Relaxed crystal structures

SrFe2P2 (I4/mmm), relaxed in r2SCAN:
{"group": "I4/mmm", "cell": {"a": 3.846, "c": 11.981}, "sites": [["Sr", "2a", 0, 0, 0], ["Fe", "4d", 0, 0.5, 0.25], ["P", "4e", 0, 0, 0.3536]]}

SrOs2P2 (I4/mmm), relaxed in r2SCAN:
{"group": "I4/mmm", "cell": {"a": 4.055, "c": 11.374}, "sites": [["Sr", "2a", 0, 0, 0], ["Os", "4d", 0, 0.5, 0.25], ["P", "4e", 0, 0, 0.3503]]}

SrCo2Si2 (I4/mmm), no spin, relaxed in r2SCAN:
{"group": "I4/mmm", "cell": {"a": 3.905, "c": 10.836}, "sites": [["Sr", "2a", 0, 0, 0], ["Co", "4d", 0, 0.5, 0.25], ["Si", "4e", 0, 0, 0.3516]]}

SrRh2Si2 (I4/mmm), no spin, relaxed in r2SCAN:
{"group": "I4/mmm", "cell": {"a": 4.116, "c": 10.607}, "sites": [["Sr", "2a", 0, 0, 0], ["Rh", "4d", 0, 0.5, 0.25], ["Si", "4e", 0, 0, 0.3632]]}

SrNi2Si2 (I4/mmm), no spin, relaxed in r2SCAN:
{"group": "I4/mmm", "cell": {"a": 4.06, "c": 10.143}, "sites": [["Sr", "2a", 0, 0, 0], ["Ni", "4d", 0, 0.5, 0.25], ["Si", "4e", 0, 0, 0.3555]]}
